Relaxed crystal structures

B2SeS2 (P1), relaxed in r2SCAN+rVV10:
{"group": "P1", "cell": {"a": 8.539, "b": 8.445, "c": 4.089, "alpha": 108.27, "beta": 98.9, "gamma": 121.3}, "sites": [["B", "1a", 0.2224, 0.0577, 0], ["B", "1a", 0.9392, 0.1572, 0.0135], ["B", "1a", 0.8285, 0.7598, -0.0036], ["B", "1a", 0.6721, 0.3353, -0.0006], ["S", "1a", 0.1871, 0.2511, 0.0246], ["S", "1a", 0.7455, 0.9198, -0.0013], ["S", "1a", 0.0586, 0.8084, -0.0062], ["S", "1a", 0.6289, 0.5241, -0.002], ["Se", "1a", 0.4621, 0.078, -0.0115], ["Se", "1a", 0.9249, 0.3846, 1.0251]]}
